Relaxed point defects in Mg2CdZn2Se5 (Imm2)

Each is one defect in a periodic cell, named by the atoms that it adds and removes. Nearby atoms may have rearranged, and its site needn't be the most stable one. Unless it was free, the lattice is the bulk crystal's, which may come from another functional.

One Se vacancy (Cd5Mg10Se24Zn10, charge -3, atomic moments summing to 0.5 μB), relaxed in r2SCAN+rVV10:
49
Lattice="-8.2327 0 -5.8914 -2.0582 10.2973 -2.9457 4.1163 0 -11.7828" pbc="T T T"
Se -6.002 8.204 -18.857
Mg -4.176 4.071 -17.671
Zn -3.805 8.387 -17.319
Se -0.171 10.286 -16.258
Se -4.121 6.109 -16.182
Se -4.214 2.105 -16.119
Cd -2.839 9.827 -15.388
Mg -2.058 6.289 -14.678
Cd 1.936 10.233 -14.651
Mg -6.139 6.194 -14.629
Zn -2.333 1.809 -14.323
Se -6.214 3.997 -13.273
Se 2.015 4.062 -13.305
Se -2.036 4.177 -13.274
Se -6.107 8.33 -13.238
Se -1.973 8.297 -13.113
Cd -3.411 0.46 -12.321
Mg -4.096 4.083 -11.794
Zn -8.084 8.251 -11.826
Zn -4.082 8.28 -11.848
Mg -0.028 4.092 -11.716
Zn 0.066 8.277 -11.735
Se -4.09 6.248 -10.38
Se -8.28 10.275 -10.401
Se -0.08 1.958 -10.328
Se -8.222 6.25 -10.318
Se 0.031 6.238 -10.273
Se -4.169 2.119 -10.161
Zn -2.056 2.049 -8.901
Zn 1.926 1.979 -8.93
Mg -6.121 6.123 -8.86
Zn -6.179 2.046 -8.784
Mg -2.064 6.164 -8.82
Se -2.036 0.022 -7.466
Se 2.232 0.031 -7.439
Se -2.097 4.036 -7.353
Se -6.175 4.055 -7.33
Se -6.073 8.12 -7.315
Se -1.997 8.184 -7.236
Cd 0.111 0.008 -5.903
Mg -0.019 4.11 -5.859
Zn -4.075 8.307 -5.892
Cd -4.117 0.027 -5.819
Mg -4.133 4.095 -5.765
Se -4.072 6.298 -4.409
Se -0.041 2.106 -4.255
Se -4.267 2.089 -4.175
Zn -2.148 1.996 -2.925
Mg -2.032 6.258 -2.846

One Mg vacancy (Cd5Mg9Se25Zn10, charge -2), relaxed in r2SCAN+rVV10:
49
Lattice="-8.2327 0 -5.8914 -2.0582 10.2973 -2.9457 4.1163 0 -11.7828" pbc="T T T"
Cd -4.117 0.12 -17.559
Zn -4.128 8.157 -17.585
Se -4.117 6.153 -16.293
Se -4.123 2.292 -16.156
Zn -2.169 2.057 -14.768
Mg -6.099 6.153 -14.783
Mg -2.127 6.154 -14.786
Cd -6.151 10.284 -14.707
Se -2.045 0.003 -13.405
Se -6.183 4.052 -13.267
Se -2.044 4.051 -13.272
Se 2.181 4.046 -13.202
Se 2.063 8.191 -13.151
Se -6.183 8.153 -13.137
Se -2.055 8.162 -13.14
Cd 0.022 0.009 -11.764
Mg -4.105 4.129 -11.786
Mg 0.091 4.112 -11.846
Zn -4.113 8.238 -11.776
Zn 0.024 8.225 -11.776
Zn -8.237 8.24 -11.747
Se 0.004 10.293 -10.447
Se -8.244 6.246 -10.321
Se -4.142 6.248 -10.317
Se -0.003 6.23 -10.332
Se -4.114 2.117 -10.197
Se 0.024 2.128 -10.18
Zn 2.171 2.055 -8.867
Zn -2.044 2.062 -8.847
Zn -6.169 2.152 -8.767
Mg -6.201 6.08 -8.756
Mg -2.061 6.151 -8.835
Se -6.194 0.011 -7.509
Se -2.065 0.003 -7.5
Se -2.084 4.04 -7.373
Se -6.301 4.035 -7.316
Se -6.181 8.17 -7.241
Se -2.064 8.165 -7.245
Cd 0.004 0.017 -5.851
Mg -4.23 4.115 -5.925
Mg -0.01 4.121 -5.87
Zn -4.135 8.236 -5.854
Cd -4.148 0.004 -5.846
Se -4.106 6.235 -4.435
Se -4.14 2.126 -4.29
Se -0.013 2.119 -4.289
Zn -2.105 2.164 -2.871
Mg -2.068 6.085 -2.872
Se -2.032 0.014 -1.614

One Mg vacancy (Cd5Mg9Se25Zn10, charge -1, atomic moments summing to 0.6 μB), relaxed in r2SCAN+rVV10:
49
Lattice="-8.2327 0 -5.8914 -2.0582 10.2973 -2.9457 4.1163 0 -11.7828" pbc="T T T"
Cd -4.108 0.098 -17.607
Zn -4.138 8.145 -17.597
Se -4.14 6.122 -16.294
Se -4.121 10.276 -16.333
Se -4.065 2.236 -16.111
Mg -2.132 6.143 -14.78
Mg -6.124 6.165 -14.772
Zn -2.087 2.059 -14.71
Cd -6.177 10.291 -14.692
Se -6.182 4.064 -13.266
Se -2.021 4.052 -13.253
Se 2.203 4.059 -13.236
Se 2.058 8.206 -13.152
Se -6.178 8.161 -13.139
Se -2.073 8.152 -13.142
Mg -4.104 4.137 -11.778
Mg 0.116 4.135 -11.816
Zn -8.234 8.243 -11.773
Zn -4.122 8.23 -11.766
Zn 0.007 8.237 -11.79
Cd 0.013 0.002 -11.75
Se -4.165 6.245 -10.298
Se -8.252 6.253 -10.339
Se -0.011 6.254 -10.333
Se -4.12 2.125 -10.188
Se 0.021 2.135 -10.189
Zn 2.139 2.103 -8.874
Zn -6.175 2.113 -8.787
Zn -2.046 2.065 -8.841
Mg -6.241 6.102 -8.759
Mg -2.072 6.155 -8.833
Cd -6.183 10.293 -8.788
Se -6.173 0.002 -7.506
Se -2.061 0.002 -7.504
Se 2.076 0.023 -7.538
Se -2.116 4.04 -7.37
Se -6.332 4.001 -7.314
Se -2.061 8.176 -7.253
Se -6.185 8.169 -7.221
Cd 0.015 0.011 -5.875
Mg -4.238 4.109 -5.889
Mg -0.025 4.125 -5.885
Zn -4.12 8.238 -5.862
Se -4.123 6.242 -4.436
Se -4.113 2.117 -4.268
Se 0.001 2.114 -4.309
Zn -2.05 2.134 -2.888
Mg -2.068 6.126 -2.905
Se -2.04 0.014 -1.606

One Cd vacancy (Cd4Mg10Se25Zn10, charge -1, atomic moments summing to 0.7 μB), relaxed in r2SCAN+rVV10:
49
Lattice="-8.2327 0 -5.8914 -2.0582 10.2973 -2.9457 4.1163 0 -11.7828" pbc="T T T"
Zn -4.2 8.219 -17.692
Mg -4.13 4.016 -17.612
Se -4.01 10.282 -16.313
Se -4.123 1.933 -16.179
Se -4.112 6.217 -16.23
Zn -2.165 2.027 -14.755
Mg -6.168 6.165 -14.722
Mg -2.058 6.168 -14.713
Se -6.175 4.044 -13.279
Se -2.073 4.025 -13.276
Se 2.064 4.07 -13.295
Se 2.087 8.361 -13.217
Se -6.183 8.184 -13.123
Se -2.03 8.177 -13.11
Cd -4.068 0.004 -11.776
Cd 0.177 0.002 -11.758
Mg -4.128 4.116 -11.763
Mg 0.009 4.107 -11.787
Zn 0.125 8.247 -11.814
Zn -4.108 8.253 -11.771
Zn -8.236 8.317 -11.724
Se 0.015 6.243 -10.351
Se -4.123 6.249 -10.329
Se -8.227 6.273 -10.319
Se -4.137 2.108 -10.164
Se 0.024 2.117 -10.166
Zn 2.17 2.053 -8.865
Mg -2.045 6.165 -8.852
Zn -6.215 1.997 -8.789
Zn -2.051 2.042 -8.832
Mg -6.177 6.183 -8.795
Cd -6.374 10.287 -8.828
Se -2.15 0.002 -7.467
Se 2.061 0.001 -7.485
Se -6.466 0.006 -7.425
Se -6.182 4.041 -7.376
Se -2.068 4.051 -7.391
Se -2.037 8.165 -7.267
Se -6.162 8.202 -7.197
Cd -0.022 0.008 -5.871
Mg -4.123 4.129 -5.86
Mg -0.003 4.165 -5.888
Zn -4.066 8.288 -5.859
Se -4.098 6.266 -4.426
Se -4.141 2.104 -4.278
Se -0.007 2.15 -4.328
Zn -2.056 2.038 -2.932
Mg -2.042 6.28 -2.867
Se -1.829 0.03 -1.58

One Zn vacancy (Cd5Mg10Se25Zn9, charge -2), relaxed in r2SCAN+rVV10:
49
Lattice="-8.2327 0 -5.8914 -2.0582 10.2973 -2.9457 4.1163 0 -11.7828" pbc="T T T"
Mg -4.12 4.184 -17.589
Se -4.109 10.181 -16.448
Se -4.125 6.29 -16.255
Se -4.098 2.108 -16.081
Mg -6.103 6.154 -14.768
Mg -2.135 6.169 -14.779
Zn -2.064 1.99 -14.616
Cd 2.036 10.188 -14.619
Se -6.19 4.042 -13.265
Se -2.045 4.068 -13.266
Se 2.073 4.053 -13.275
Se -2.078 8.184 -13.153
Se -6.176 8.176 -13.148
Se 2.102 8.151 -13.054
Zn 0.032 8.24 -11.862
Cd -3.994 0.002 -11.831
Cd -0.089 0.009 -11.84
Mg -4.11 4.12 -11.782
Mg 0.016 4.143 -11.768
Zn -8.205 8.25 -11.756
Zn -4.116 8.248 -11.79
Se 0.01 10.285 -10.44
Se -4.124 6.244 -10.337
Se -8.238 6.254 -10.308
Se -0.007 6.259 -10.321
Se -4.126 2.111 -10.19
Se 0.018 2.116 -10.195
Zn -6.179 2.05 -8.795
Zn 2.091 2.037 -8.827
Zn -2.048 2.057 -8.847
Mg -6.166 6.244 -8.773
Mg -2.057 6.179 -8.831
Cd -2.046 10.291 -8.817
Cd -6.162 10.2 -8.724
Se -6.171 0.003 -7.468
Se -2.07 0.012 -7.499
Se -2.068 4.049 -7.38
Se -6.189 4.055 -7.387
Se -6.219 8.16 -7.169
Se -2.035 8.176 -7.231
Mg -4.141 4.128 -5.866
Mg -0.007 4.141 -5.859
Zn -4.168 8.245 -5.938
Se -4.093 10.294 -4.548
Se -4.117 6.249 -4.445
Se -4.127 2.121 -4.293
Se -0.007 2.118 -4.292
Zn -2.083 2.05 -2.914
Mg -2.096 6.242 -2.884

One Zn vacancy (Cd5Mg10Se25Zn9, charge -1, atomic moments summing to 0.6 μB), relaxed in r2SCAN+rVV10:
49
Lattice="-8.2327 0 -5.8914 -2.0582 10.2973 -2.9457 4.1163 0 -11.7828" pbc="T T T"
Cd -6.164 10.23 -20.508
Mg -4.115 4.14 -17.648
Se -4.117 10.185 -16.47
Se -4.139 6.27 -16.302
Se -4.107 2.122 -16.074
Mg -6.142 6.182 -14.778
Mg -2.106 6.194 -14.806
Cd -2.133 10.294 -14.786
Zn -2.062 2.004 -14.642
Se 2.057 4.039 -13.271
Se -6.189 4.059 -13.293
Se -2.075 4.075 -13.303
Se -6.166 8.185 -13.153
Se -2.078 8.183 -13.162
Se 2.054 8.162 -13.027
Cd -4.019 0.006 -11.833
Mg -4.126 4.129 -11.783
Mg -0.016 4.133 -11.787
Zn -8.199 8.248 -11.757
Zn -4.116 8.246 -11.78
Zn -0.023 8.246 -11.797
Se -8.22 10.293 -10.406
Se -0.028 6.244 -10.331
Se -8.216 6.262 -10.301
Se -4.126 6.25 -10.332
Se -4.121 2.109 -10.199
Se -0.008 2.105 -10.21
Zn -6.166 2.045 -8.799
Zn 2.063 2.048 -8.838
Zn -2.059 2.051 -8.835
Mg -6.157 6.228 -8.758
Mg -2.067 6.172 -8.822
Cd -6.165 10.214 -8.709
Se -2.076 0.001 -7.487
Se 2.049 0.007 -7.493
Se -6.161 4.044 -7.379
Se -2.057 4.042 -7.378
Se -2.027 8.176 -7.229
Se -6.21 8.157 -7.134
Cd 0.001 0.001 -5.856
Mg -4.113 4.124 -5.854
Mg 0.004 4.146 -5.863
Zn -4.134 8.236 -5.929
Se -4.083 10.283 -4.529
Se -4.082 6.258 -4.429
Se -4.113 2.117 -4.278
Se 0.007 2.125 -4.284
Zn -2.061 2.041 -2.915
Mg -2.047 6.205 -2.878

One interstitial Se atom (Cd5Mg10Se26Zn10, charge -2), loosely relaxed in r2SCAN+rVV10:
51
Lattice="-8.2327 0 -5.8914 -2.0582 10.2973 -2.9457 4.1163 0 -11.7828" pbc="T T T"
Zn -4.09 8.18 -17.653
Mg -3.872 3.958 -17.572
Cd -3.964 0.184 -17.419
Se -4.059 6.188 -16.217
Se -4.666 2.159 -15.73
Zn -1.981 2.068 -14.889
Mg -6.179 6.061 -14.802
Mg -2.026 6.144 -14.713
Se -2.02 0.015 -13.485
Se -2.035 4.003 -13.321
Se -6.152 8.135 -13.299
Se -6.377 4.092 -13.176
Se -2.032 8.215 -13.204
Se 2.257 4.107 -13.114
Se 2.077 8.174 -13.104
Zn -8.26 8.228 -11.982
Cd -4.109 0.004 -11.88
Cd 0.064 0.034 -11.867
Mg -4.17 4.087 -11.892
Zn -4.117 8.3 -11.893
Mg 0.057 4.062 -11.831
Zn -0.007 8.236 -11.784
Se -8.185 10.156 -10.607
Se -4.089 6.275 -10.527
Se -4.222 10.284 -10.463
Se -0.033 6.193 -10.384
Se -8.337 6.322 -10.415
Se -4.126 2.103 -10.291
Se -0.16 10.199 -10.342
Se -0.198 2.09 -10.228
Mg -6.182 6.449 -9.083
Mg -2.128 6.061 -8.905
Zn -2.181 2.029 -8.846
Zn -6.054 2.105 -8.744
Cd -2.236 10.261 -8.734
Zn 1.618 2.013 -8.61
Se -6.121 4.381 -7.752
Se -2.162 3.997 -7.388
Se -2.161 8.059 -7.321
Se -6.161 8.263 -7.252
Mg -4.257 3.935 -5.854
Mg -0.173 4.112 -5.775
Zn -4.123 8.177 -5.83
Cd -4.14 0.25 -5.705
Se -6.141 2.217 -5.496
Se -4.109 6.15 -4.443
Se -3.903 10.183 -4.419
Se 0.196 2.08 -4.285
Se -3.471 2.187 -3.97
Mg -2.053 6.14 -2.899
Zn -1.586 2.026 -2.636

One interstitial Se atom (Cd5Mg10Se26Zn10, charge -1, atomic moments summing to 0.7 μB), relaxed in r2SCAN+rVV10:
51
Lattice="-8.2327 0 -5.8914 -2.0582 10.2973 -2.9457 4.1163 0 -11.7828" pbc="T T T"
Mg -3.811 3.917 -17.569
Zn -4.14 8.169 -17.638
Cd -4.028 0.075 -17.549
Se -4.165 10.24 -16.316
Se -4.106 6.145 -16.237
Se -4.606 2.071 -15.904
Mg -6.203 6.063 -14.768
Mg -2.062 6.079 -14.75
Cd -6.269 10.228 -14.731
Cd -2.048 10.294 -14.737
Zn -2.52 2.031 -14.532
Se -6.358 4.046 -13.194
Se -2.128 4.036 -13.202
Se -6.235 8.098 -13.207
Se -2.046 8.14 -13.227
Se 2.211 4.041 -13.143
Se 2.067 8.164 -13.139
Zn -8.311 8.234 -11.853
Zn -4.123 8.269 -11.925
Mg -4.241 4.139 -11.767
Mg 0.029 4.074 -11.808
Zn -0.016 8.248 -11.828
Se -8.223 10.237 -10.485
Se -4.182 10.259 -10.545
Se 0.014 6.236 -10.429
Se -8.343 6.253 -10.401
Se -4.163 6.323 -10.446
Se -0.158 10.213 -10.388
Se -4.084 2.081 -10.277
Se -0.146 2.092 -10.226
Mg -2.081 6.263 -9
Mg -6.239 6.357 -8.986
Zn -2.135 2.064 -8.834
Zn -5.956 2.07 -8.743
Zn 1.68 2.015 -8.64
Se -6.138 4.249 -7.634
Se -2.095 4.174 -7.609
Se -2.146 8.164 -7.29
Se -6.197 8.234 -7.219
Mg -4.136 4.152 -5.996
Cd -4.144 0.104 -5.785
Cd -0.189 0.055 -5.807
Mg -0.252 4.035 -5.826
Zn -4.132 8.215 -5.847
Se -5.695 2.323 -4.897
Se -2.805 2.241 -4.81
Se -4.045 10.259 -4.497
Se -4.109 6.205 -4.431
Se 0.312 2.095 -4.228
Mg -2.062 6.103 -2.895
Zn -1.701 2.056 -2.73

One interstitial Mg atom (Cd5Mg11Se25Zn10, charge +2), loosely relaxed in r2SCAN+rVV10:
51
Lattice="-8.2327 0 -5.8914 -2.0582 10.2973 -2.9457 4.1163 0 -11.7828" pbc="T T T"
Mg -4.108 4.151 -17.726
Zn -3.978 8.137 -17.661
Mg -6.174 10.293 -17.667
Se -4.078 10.29 -16.316
Se -4.124 6.208 -16.225
Se -4.121 2.086 -16.089
Zn -1.91 2.139 -14.723
Mg -2.054 6.15 -14.745
Mg -6.181 6.17 -14.726
Se -6.172 4.077 -13.263
Se -2.066 4.057 -13.283
Se 2.051 4.055 -13.271
Se -6.166 8.135 -13.108
Se -2.112 8.146 -13.144
Se 2.055 8.202 -13.149
Mg -4.113 4.146 -11.773
Mg -0.009 4.148 -11.795
Zn -0.13 8.139 -11.76
Zn -8.224 8.219 -11.768
Zn -4.136 8.231 -11.724
Cd -4.112 0.003 -11.56
Cd 0.133 0.001 -11.637
Se -8.152 10.294 -10.492
Se -0.034 10.294 -10.419
Se -4.108 6.245 -10.329
Se -0.007 6.23 -10.316
Se -8.227 6.256 -10.32
Se -4.1 2.168 -10.168
Se -0.044 2.152 -10.2
Zn -6.154 2.067 -8.825
Zn -2.071 2.074 -8.786
Zn 1.923 2.158 -8.798
Mg -6.164 6.138 -8.845
Mg -2.073 6.156 -8.821
Cd -6.136 10.295 -8.813
Se -2.023 0.006 -7.509
Se -6.167 4.037 -7.383
Se -2.048 4.054 -7.377
Se -6.136 8.16 -7.275
Se -2.042 8.153 -7.223
Mg -0.006 4.149 -5.879
Mg -4.108 4.152 -5.902
Zn -4.103 8.203 -5.89
Cd -0.134 0.007 -5.724
Se -4.118 6.254 -4.435
Se -4.065 2.133 -4.333
Se 0.026 2.156 -4.279
Cd -2.052 10.294 -3.169
Mg -2.055 6.114 -2.99
Zn -2.035 2.094 -2.95
Se -2.129 0.004 -1.676

One interstitial Mg atom (Cd5Mg11Se25Zn10, charge +1, atomic moments summing to 0.6 μB), relaxed in r2SCAN+rVV10:
51
Lattice="-8.2327 0 -5.8914 -2.0582 10.2973 -2.9457 4.1163 0 -11.7828" pbc="T T T"
Mg -4.122 4.158 -17.723
Zn -3.981 8.149 -17.673
Mg -6.18 10.294 -17.699
Se -4.076 10.295 -16.331
Se -4.115 6.212 -16.222
Se -4.13 2.128 -16.084
Zn -1.916 2.136 -14.739
Mg -2.056 6.146 -14.736
Mg -6.164 6.165 -14.717
Se 2.045 4.047 -13.281
Se -2.051 4.058 -13.277
Se -6.164 4.087 -13.239
Se -6.166 8.122 -13.1
Se -2.126 8.125 -13.133
Se 2.051 8.158 -13.137
Mg -4.096 4.152 -11.769
Mg -0.004 4.151 -11.783
Zn -0.133 8.126 -11.763
Zn -8.218 8.219 -11.768
Zn -4.137 8.223 -11.721
Cd -4.108 0.002 -11.574
Cd 0.122 0 -11.641
Se -0.041 10.293 -10.432
Se -4.103 6.238 -10.311
Se 0.004 6.22 -10.293
Se -8.235 6.257 -10.312
Se -4.097 2.183 -10.161
Se -0.059 2.17 -10.188
Zn -6.147 2.069 -8.83
Zn -2.072 2.075 -8.78
Zn 1.923 2.168 -8.8
Mg -6.166 6.134 -8.846
Mg -2.062 6.14 -8.814
Cd -6.151 10.296 -8.815
Se -6.1 -0.001 -7.559
Se -2.025 0.002 -7.503
Se -6.178 4.039 -7.383
Se -2.051 4.053 -7.355
Se -6.126 8.153 -7.288
Se -2.028 8.142 -7.232
Mg -4.12 4.159 -5.901
Mg 0 4.16 -5.875
Zn -4.094 8.214 -5.907
Cd -0.115 0.007 -5.73
Se -4.128 6.26 -4.444
Se -4.057 2.143 -4.347
Se 0.035 2.167 -4.284
Cd -2.066 10.292 -3.143
Zn -2.033 2.08 -2.958
Mg -2.071 6.112 -2.987
Se -2.126 -0.001 -1.7

One interstitial Zn atom (Cd5Mg10Se25Zn11, charge +2), relaxed in r2SCAN+rVV10:
51
Lattice="-8.2327 0 -5.8914 -2.0582 10.2973 -2.9457 4.1163 0 -11.7828" pbc="T T T"
Cd -6.045 10.279 -20.46
Mg -4.13 4.129 -17.679
Zn -4.248 8.117 -17.654
Zn -2.064 10.259 -17.62
Se -4.136 10.269 -16.33
Se -4.13 6.211 -16.202
Se -4.165 2.135 -16.085
Zn -2.192 2.131 -14.684
Mg -6.194 6.138 -14.707
Mg -2.07 6.147 -14.722
Cd -6.312 10.283 -14.541
Cd -2.058 10.275 -14.511
Se -6.168 4.034 -13.264
Se 2.047 4.026 -13.275
Se -2.065 4.053 -13.257
Se -6.157 8.132 -13.102
Se -2.051 8.113 -13.104
Se 1.996 8.122 -13.141
Mg -4.13 4.132 -11.762
Mg -0.003 4.118 -11.771
Zn -8.222 8.181 -11.769
Zn -4.102 8.195 -11.755
Zn -0.025 8.194 -11.715
Se -8.306 10.28 -10.498
Se -4.05 10.27 -10.476
Se 0.045 10.275 -10.45
Se -8.23 6.237 -10.304
Se -4.113 6.236 -10.302
Se 0.001 6.212 -10.318
Se -4.086 2.137 -10.16
Se 0.011 2.141 -10.161
Cd -6.174 10.258 -9.02
Mg -6.169 6.103 -8.855
Zn -2.037 2.046 -8.808
Zn -6.15 2.072 -8.831
Zn 2.042 2.053 -8.779
Mg -2.05 6.105 -8.827
Cd -2.019 10.273 -8.812
Se -6.178 4.033 -7.366
Se -2.049 4.009 -7.359
Se -2.016 8.138 -7.269
Se -6.178 8.202 -7.216
Mg -4.108 4.106 -5.922
Mg 0.015 4.136 -5.884
Zn -3.963 8.104 -5.861
Se -4.101 10.262 -4.557
Se -4.124 6.171 -4.43
Se -4.125 2.03 -4.266
Se 0.054 2.109 -4.327
Zn -1.914 2.112 -2.943
Mg -2.056 6.119 -2.949

Se in place of one Mg atom (Cd5Mg9Se26Zn10, charge +2), loosely relaxed in r2SCAN+rVV10:
50
Lattice="-8.2327 0 -5.8914 -2.0582 10.2973 -2.9457 4.1163 0 -11.7828" pbc="T T T"
Zn -4.105 8.318 -17.761
Se -4.119 4.112 -17.642
Se -4.149 10.29 -16.343
Se -4.123 6.296 -16.205
Se -4.116 2.089 -16.034
Zn -1.941 2.055 -14.662
Mg -1.996 6.146 -14.672
Mg -6.263 6.172 -14.683
Cd -2.089 10.283 -14.692
Se -2.056 4.03 -13.264
Se 2.034 4.023 -13.313
Se -6.177 4.056 -13.283
Se -6.163 8.187 -13.14
Se -2.089 8.166 -13.14
Se 2.049 8.195 -13.131
Mg -4.133 4.132 -11.76
Zn -8.223 8.238 -11.786
Zn -4.128 8.237 -11.758
Zn -0.03 8.251 -11.796
Cd -4.143 0.023 -11.721
Mg -0.05 4.14 -11.703
Se -8.23 6.243 -10.358
Se -8.179 10.278 -10.422
Se -4.09 10.292 -10.447
Se -4.122 6.246 -10.327
Se -0.017 6.279 -10.347
Se -4.128 2.144 -10.159
Se -0.042 2.111 -10.198
Zn -6.189 1.942 -8.872
Mg -6.192 6.249 -8.877
Zn -2.079 2.048 -8.796
Zn 1.923 2.077 -8.777
Mg -2.071 6.191 -8.826
Cd -6.106 10.29 -8.792
Cd -2.027 10.288 -8.828
Se 2.088 0.01 -7.54
Se -6.158 4.024 -7.401
Se -2.084 4.057 -7.403
Se -6.144 8.172 -7.222
Se -2.045 8.192 -7.236
Mg -0.021 4.132 -5.909
Zn -4.079 8.246 -5.873
Mg -4.052 4.139 -5.823
Se -4.135 10.282 -4.527
Se -4.11 6.255 -4.427
Se -4.07 2.126 -4.275
Se 0.02 2.126 -4.32
Zn -1.991 1.932 -2.987
Mg -2.026 6.25 -2.98
Cd -2.038 10.249 -2.986

Se in place of one Mg atom (Cd5Mg9Se26Zn10, charge -2), loosely relaxed in r2SCAN+rVV10:
50
Lattice="-8.2327 0 -5.8914 -2.0582 10.2973 -2.9457 4.1163 0 -11.7828" pbc="T T T"
Zn -4.135 8.278 -17.583
Cd -4.049 0.275 -17.517
Se -4.045 2.397 -16.071
Se -4.085 6.396 -16.09
Zn -2.09 2.116 -14.695
Mg -2.016 6.143 -14.692
Mg -6.165 6.184 -14.721
Cd -6.114 10.266 -14.66
Se 1.432 3.716 -13.977
Se -2.002 0.067 -13.345
Se -6.188 4.084 -13.22
Se -2.017 4.087 -13.152
Se -6.191 8.163 -13.07
Se -2.017 8.192 -13.104
Se 2.075 8.358 -13.132
Se 2.754 4.846 -12.238
Zn -4.088 8.206 -11.76
Cd 0.057 0.053 -11.722
Mg -4.11 4.148 -11.748
Mg 0.227 4.248 -11.733
Zn -8.258 8.178 -11.711
Zn 0.05 8.271 -11.742
Se -8.271 10.263 -10.47
Se -4.067 10.277 -10.453
Se -8.242 6.208 -10.251
Se -4.169 6.247 -10.27
Se -4.033 2.114 -10.179
Se 0.097 2.178 -10.16
Se -0.075 6.34 -10.223
Cd -6.2 10.119 -8.896
Zn -1.97 2.062 -8.822
Zn 2.22 2.115 -8.833
Mg -2.121 6.132 -8.765
Cd -1.981 10.209 -8.837
Zn -6.047 2.097 -8.748
Mg -6.207 6.022 -8.697
Se 2.135 0.041 -7.493
Se -6.216 3.961 -7.288
Se -2.055 4.013 -7.324
Se -6.184 8.112 -7.198
Se -2.079 8.139 -7.202
Mg -4.172 4.047 -5.843
Mg -0.009 4.098 -5.812
Zn -4.142 8.137 -5.814
Se -4.035 10.186 -4.495
Se -4.168 1.915 -4.398
Se -4.042 6.204 -4.382
Se 0.129 2.021 -4.333
Zn -1.977 1.671 -3.157
Mg -1.982 6.156 -2.695

Se in place of one Mg atom (Cd5Mg9Se26Zn10, charge -4), relaxed in r2SCAN+rVV10:
50
Lattice="-8.2327 0 -5.8914 -2.0582 10.2973 -2.9457 4.1163 0 -11.7828" pbc="T T T"
Cd -6.108 10.154 -20.408
Zn -4.024 8.242 -17.528
Se -3.804 1.987 -16.121
Se -3.794 6.861 -15.65
Mg -6.058 5.924 -15.145
Zn -1.953 1.993 -14.661
Cd -6.164 10.226 -14.654
Mg -1.728 6.145 -14.583
Cd -2.034 10.224 -14.557
Se 1.13 4.077 -14.424
Se -1.978 0.051 -13.272
Se -6.191 4.055 -13.293
Se -2.107 4.017 -13.201
Se -6.165 8.031 -13.212
Se 2.11 8.041 -12.94
Se -1.873 8.158 -12.943
Mg 0.14 4.195 -11.874
Zn -4.099 8.148 -11.854
Zn -8.179 8.173 -11.88
Mg -4.175 4.063 -11.773
Se 2.533 4.496 -11.364
Zn 0.046 8.3 -11.44
Se -8.35 10.192 -10.549
Se -4.053 10.206 -10.477
Se -8.135 6.232 -10.322
Se -4.191 6.185 -10.305
Se -0.097 2.142 -10.193
Se -4.13 2.085 -10.117
Se -0.236 6.28 -10.141
Zn 2.253 2.846 -9.612
Cd -6.247 9.995 -9.058
Cd -1.876 10.292 -8.895
Zn -2.063 2.049 -8.766
Mg -6.158 5.951 -8.675
Mg -2.23 6.115 -8.672
Zn -6.137 2.153 -8.632
Se 2.198 0.191 -7.545
Se -6.194 8.091 -7.265
Se -2.136 3.991 -7.212
Se -2.104 8.227 -7.249
Se -6.135 4.001 -7.133
Mg 0.023 4.093 -5.873
Zn -4.182 8.484 -5.91
Mg -4.09 4.063 -5.436
Se -4.149 1.671 -4.466
Se -4.028 6.542 -4.544
Se 0.089 2.083 -4.282
Zn -2.073 1.945 -3.097
Mg -1.973 6.272 -2.973
Se -2.012 0.11 -1.492

Se in place of one Mg atom (Cd5Mg9Se26Zn10, charge +1, atomic moments summing to 0.6 μB), relaxed in r2SCAN+rVV10:
50
Lattice="-8.2327 0 -5.8914 -2.0582 10.2973 -2.9457 4.1163 0 -11.7828" pbc="T T T"
Zn -4.133 8.312 -17.746
Se -3.714 4.135 -17.326
Se -4.108 10.292 -16.334
Se -4.168 6.407 -16.11
Se -4.119 2.026 -15.985
Zn -1.961 2.054 -14.667
Mg -6.298 6.17 -14.676
Mg -2.027 6.178 -14.684
Cd -6.173 10.296 -14.696
Cd -2.05 10.274 -14.682
Se -6.179 4.049 -13.276
Se -2.055 4.047 -13.278
Se 2.069 4.044 -13.298
Se 2.039 8.193 -13.154
Se -6.186 8.185 -13.13
Se -2.078 8.176 -13.112
Mg -4.118 4.128 -11.775
Mg 0.02 4.136 -11.781
Zn -8.247 8.24 -11.786
Zn -4.137 8.235 -11.76
Zn -0.013 8.247 -11.784
Se -4.11 10.295 -10.457
Se -8.27 6.248 -10.36
Se -0.039 6.259 -10.356
Se -8.204 10.286 -10.444
Se -4.149 6.242 -10.334
Se -4.115 2.122 -10.197
Se -0.035 2.123 -10.213
Zn -6.191 1.954 -8.913
Mg -6.228 6.215 -8.876
Zn -2.073 2.05 -8.822
Zn 1.919 2.068 -8.778
Mg -2.09 6.17 -8.84
Cd -6.138 10.292 -8.797
Cd -2.051 10.282 -8.83
Se 2.076 0.003 -7.521
Se -6.089 4.005 -7.49
Se -2.055 4.047 -7.407
Se -2.063 8.176 -7.254
Se -6.176 8.163 -7.237
Mg -4.073 4.135 -5.874
Mg -0.013 4.123 -5.891
Zn -4.103 8.244 -5.888
Se -4.136 6.254 -4.451
Se -4.096 2.129 -4.302
Se -0.006 2.108 -4.327
Cd -2.071 10.259 -3.006
Zn -2.032 2.061 -2.942
Mg -2.069 6.17 -2.948
Se -2.087 0.006 -1.63
